Relaxed surfaces of MgRh2Se4 (Fd-3m)

Miller indices refer to the conventional cell with roughly a = 10.5 Å. A slab's termination, or an adsorbate's site, needn't be the most stable one. Unless it was free, the lattice is the bulk crystal's, which may come from another functional.

A (100) slab (8 Mg, 16 Rh and 32 Se atoms), relaxed in r2SCAN+rVV10 with the first 26 atoms held:
56
Lattice="7.4821 0 0 0 14.9643 0 0 0 24.9213" pbc="T T F"
Se 3.741 0.226 10.978
Se 3.741 3.515 10.978
Se 3.741 7.708 10.978
Se 3.741 10.997 10.978
Rh 1.871 1.871 11.138
Rh 5.612 1.871 11.138
Rh 1.871 9.353 11.138
Rh 5.612 9.353 11.138
Se 0 0.226 11.298
Se 0 3.515 11.298
Se 0 7.708 11.298
Se 0 10.997 11.298
Mg 3.741 5.612 12.461
Mg 3.741 13.094 12.461
Se 1.645 1.871 13.624
Se 5.838 1.871 13.624
Se 1.645 9.353 13.624
Se 5.838 9.353 13.624
Rh 0 0 13.783
Rh 0 3.741 13.783
Rh 0 7.482 13.783
Rh 0 11.223 13.783
Se 1.645 5.612 13.943
Se 5.838 5.612 13.943
Se 1.645 13.094 13.943
Se 5.838 13.094 13.943
Mg 0 0.316 8.15
Se 2.01 13.324 8.273
Se 5.472 13.324 8.273
Se 2.161 5.674 8.39
Se 5.321 5.674 8.39
Rh 3.741 0.101 8.608
Se 2.047 1.909 8.621
Se 5.436 1.909 8.621
Rh 3.741 3.851 8.62
Rh 3.741 7.586 8.627
Se 2.122 9.464 8.626
Se 5.36 9.464 8.626
Rh 3.741 11.285 8.622
Mg 0 5.642 9.74
Mg 0 12.929 9.804
Mg 3.741 9.348 15.121
Mg 3.741 1.874 15.21
Mg 0 1.876 15.771
Rh 1.891 5.708 16.285
Rh 5.591 5.708 16.285
Se 0 7.373 16.294
Se 0 11.331 16.291
Rh 1.891 12.998 16.287
Rh 5.591 12.998 16.287
Se 0 14.536 16.442
Se 3.741 4.05 16.502
Se 0 4.171 16.463
Se 3.741 7.26 16.496
Se 3.741 11.449 16.485
Se 3.741 14.657 16.502

A (111) slab (8 Mg, 16 Rh and 32 Se atoms), relaxed in r2SCAN+rVV10:
56
Lattice="7.4821 0 0 0 12.9594 0 0 0 26.5583" pbc="T T F"
Rh 5.612 3.17 7.493
Mg 1.871 5.44 8.256
Se 0.242 10.725 8.648
Se 3.499 10.725 8.648
Se 1.871 7.837 8.709
Se 1.871 1.105 8.935
Se 5.612 1.253 8.867
Se 3.965 4.16 8.869
Se 7.258 4.16 8.869
Se 5.612 7.537 8.854
Mg 5.612 11.563 9.589
Rh 3.75 8.66 10.102
Rh 7.473 8.66 10.102
Rh 1.871 11.868 10.127
Rh 5.612 5.447 10.236
Rh 0.012 2.126 10.274
Rh 3.729 2.126 10.274
Se 1.871 9.718 11.342
Se 0.213 0.066 11.647
Se 3.528 0.066 11.647
Se 5.612 3.242 11.57
Se 3.973 6.68 11.607
Se 7.25 6.68 11.607
Se 5.612 9.55 11.56
Se 1.871 2.909 11.71
Mg 1.871 5.409 12.458
Mg 5.612 11.916 12.722
Rh 5.612 7.623 13.241
Rh 1.871 1.016 13.318
Mg 1.871 9.684 13.836
Mg 5.612 3.231 14.101
Se 5.612 5.73 14.849
Se 3.954 8.573 14.911
Se 7.269 8.573 14.911
Se 0.232 1.959 14.951
Se 3.509 1.959 14.951
Se 1.871 5.397 14.988
Se 1.871 12.049 14.998
Se 5.612 11.881 15.216
Rh 1.871 3.193 16.323
Rh 3.753 6.514 16.284
Rh 7.47 6.514 16.284
Rh 5.612 9.731 16.431
Rh 0.009 12.939 16.457
Rh 3.732 12.939 16.457
Mg 1.871 10.036 16.969
Se 5.612 7.534 17.624
Se 1.871 1.102 17.704
Se 0.224 4.479 17.689
Se 3.517 4.479 17.689
Se 1.871 7.386 17.691
Se 5.612 0.802 17.849
Se 3.983 10.874 17.91
Se 7.24 10.874 17.91
Mg 5.612 3.199 18.303
Rh 1.871 5.469 19.065

A (100) slab (4 Mg, 8 Rh and 16 Se atoms), relaxed in r2SCAN+rVV10 with the first 14 atoms held:
28
Lattice="7.4821 0 0 0 7.4821 0 0 0 23.7584" pbc="T T F"
Se 5.612 1.645 9.815
Se 5.612 5.838 9.815
Rh 0 0 9.975
Rh 3.741 0 9.975
Se 1.871 1.645 10.135
Se 1.871 5.838 10.135
Mg 5.612 3.741 11.298
Se 0.226 0 12.461
Se 3.515 0 12.461
Rh 1.871 1.871 12.62
Rh 1.871 5.612 12.62
Se 0.226 3.741 12.78
Se 3.515 3.741 12.78
Mg 5.612 0 13.943
Se 4.027 3.741 7.248
Se 7.196 3.741 7.248
Se 3.948 0 7.483
Se 7.275 0 7.483
Rh 5.612 1.852 7.476
Rh 5.612 5.63 7.476
Mg 1.871 3.741 8.521
Mg 1.871 0 14.529
Rh 3.787 3.741 15.132
Rh 7.436 3.741 15.132
Se 5.612 2.134 15.309
Se 5.612 5.348 15.309
Se 1.871 2.211 15.414
Se 1.871 5.271 15.414

A (311) slab (8 Mg, 16 Rh and 32 Se atoms), relaxed in r2SCAN+rVV10 with the first 22 atoms held:
56
Lattice="7.4821 0 0 -3.7411 12.4077 0 0 0 27.1016" pbc="T T F"
Rh 0 3.384 11.303
Rh 3.741 3.384 11.303
Rh 1.871 9.588 11.303
Mg -1.871 7.332 11.701
Se 1.871 4.94 11.859
Se 5.612 4.803 12.148
Se 0.226 11.212 12.245
Se 3.515 11.212 12.245
Rh 5.612 0.564 12.898
Se -0.226 2.324 13.551
Se 3.967 2.324 13.551
Se 1.871 8.732 13.647
Se -1.871 8.596 13.936
Mg 1.871 6.204 14.094
Rh 5.612 3.948 14.493
Rh 0 10.152 14.493
Rh 3.741 10.152 14.493
Mg 1.871 1.692 14.892
Se 1.871 11.707 15.05
Se -1.871 11.571 15.339
Se -0.226 5.572 15.435
Se 3.967 5.572 15.435
Se 4.369 2.438 6.932
Se -1.863 7.429 7.471
Se 1.901 7.414 7.53
Mg 5.633 4.768 7.644
Rh 2.319 2.979 8.248
Rh 0.014 8.886 8.201
Rh 3.768 8.901 8.212
Mg 4.988 0.605 8.549
Se -1.822 10.522 8.577
Se 1.849 10.467 8.858
Se 0.344 4.329 8.972
Se 3.628 4.648 9.227
Rh 1.88 6.225 9.738
Se 1.893 1.981 10.423
Se 0.245 7.972 10.368
Se 3.468 7.983 10.371
Se 5.609 1.807 10.744
Mg -1.885 11.696 10.789
Rh -1.879 7.301 16.089
Se 3.96 9.067 16.749
Se 5.597 3.103 16.809
Se -0.227 9.064 16.751
Se 1.846 2.98 17.112
Mg 5.55 0.591 17.338
Rh 3.73 4.528 17.61
Rh -1.871 10.785 17.582
Rh -0.043 4.482 17.697
Mg 1.864 8.023 17.696
Se 5.572 6.053 18.266
Se -3.52 12.247 18.521
Se -0.294 12.378 18.583
Se 1.895 5.773 18.685
Rh 1.649 1.642 19.045
Se -0.145 3.055 19.689

A (110) slab (6 Mg, 12 Rh and 24 Se atoms), relaxed in r2SCAN+rVV10 with the first 14 atoms held:
42
Lattice="7.4821 0 0 0 10.5813 0 0 0 23.9186" pbc="T T F"
Se 5.612 0.16 10.911
Se 1.871 10.422 10.911
Rh 5.612 2.645 11.137
Rh 1.871 7.936 11.137
Se 5.612 5.131 11.363
Se 1.871 5.45 11.363
Mg 1.871 1.323 13.008
Se 3.967 2.805 13.008
Se 7.256 2.805 13.008
Rh 0 5.291 13.008
Rh 3.741 5.291 13.008
Se 0.226 7.776 13.008
Se 3.515 7.776 13.008
Mg 5.612 9.259 13.008
Se 5.612 4.919 7.081
Se 1.871 5.662 7.081
Se 5.612 0.127 7.582
Rh 5.612 2.607 7.602
Rh 1.871 7.974 7.602
Se 1.871 10.454 7.582
Mg 1.871 4.161 9.073
Mg 5.612 6.421 9.073
Rh 0 0 9.27
Rh 3.741 0 9.27
Se 3.948 2.46 9.293
Se 7.275 2.46 9.293
Se 0.207 8.121 9.293
Se 3.534 8.121 9.293
Se 5.612 5.095 14.644
Se 1.871 5.486 14.644
Rh 5.612 2.607 14.912
Rh 1.871 7.974 14.912
Se 5.612 0.181 15.152
Se 1.871 10.4 15.152
Mg 1.871 3.439 16.08
Mg 5.612 7.142 16.08
Rh 0 0 16.565
Rh 3.741 0 16.565
Se 3.987 2.423 16.809
Se 7.236 2.423 16.809
Se 0.246 8.158 16.809
Se 3.495 8.158 16.809

A (110) slab (12 Mg, 24 Rh and 48 Se atoms), relaxed in r2SCAN+rVV10:
84
Lattice="7.4821 0 0 0 21.1627 0 0 0 25.5632" pbc="T T F"
Se 3.975 2.866 7.14
Se 7.249 2.866 7.14
Se 0.231 7.713 7.147
Se 3.51 7.713 7.147
Rh 0.004 5.289 7.4
Rh 3.737 5.289 7.4
Mg 1.871 1.819 7.841
Mg 5.612 8.746 7.879
Se 5.612 15.568 8.717
Se 1.871 16.192 8.685
Se 5.612 5.085 8.836
Se 1.871 5.494 8.849
Rh 5.612 2.624 9.024
Rh 1.871 7.958 9.033
Se 5.612 0.106 9.233
Se 1.871 10.469 9.236
Se 5.612 10.812 9.283
Rh 5.612 13.296 9.266
Rh 1.871 18.455 9.252
Se 1.871 20.945 9.282
Mg 1.871 14.741 10.709
Mg 5.612 17.022 10.735
Se 3.97 2.449 10.897
Se 7.253 2.449 10.897
Se 0.224 8.125 10.904
Se 3.517 8.125 10.904
Rh 0.024 10.613 10.921
Rh 3.717 10.613 10.921
Se 0.202 18.683 10.949
Se 3.539 18.683 10.949
Rh 3.763 21.135 10.92
Rh 7.46 21.135 10.92
Mg 1.871 3.919 10.969
Mg 5.612 6.652 10.963
Se 3.936 13.078 10.957
Se 7.287 13.078 10.957
Se 5.612 0.128 12.563
Se 1.871 10.414 12.559
Se 5.612 10.767 12.596
Se 1.871 21.02 12.605
Rh 5.612 2.62 12.766
Rh 1.871 7.936 12.782
Rh 5.612 13.252 12.797
Rh 1.871 18.517 12.782
Se 5.612 5.105 12.967
Se 1.871 5.458 13.004
Se 5.612 15.744 13
Se 1.871 16.015 12.958
Se 3.936 2.794 14.607
Se 7.287 2.794 14.607
Rh 0.024 5.259 14.642
Rh 3.717 5.259 14.642
Mg 5.612 9.22 14.601
Mg 1.871 11.953 14.594
Rh 3.763 15.899 14.643
Rh 7.46 15.899 14.643
Se 0.202 18.352 14.614
Se 3.539 18.352 14.614
Se 0.224 7.747 14.66
Se 3.517 7.747 14.66
Se 3.97 13.423 14.666
Se 7.253 13.423 14.666
Mg 5.612 20.013 14.828
Mg 1.871 1.131 14.854
Rh 5.612 2.576 16.298
Se 5.612 5.06 16.28
Se 1.871 5.403 16.327
Se 5.612 15.766 16.33
Se 1.871 16.09 16.281
Rh 1.871 18.579 16.312
Rh 1.871 7.914 16.53
Rh 5.612 13.248 16.54
Se 1.871 10.378 16.714
Se 5.612 10.787 16.727
Se 5.612 0.304 16.846
Se 1.871 20.843 16.878
Mg 5.612 7.126 17.684
Mg 1.871 14.053 17.722
Rh 0.004 10.583 18.163
Rh 3.737 10.583 18.163
Se 0.231 8.159 18.416
Se 3.51 8.159 18.416
Se 3.975 13.006 18.423
Se 7.249 13.006 18.423
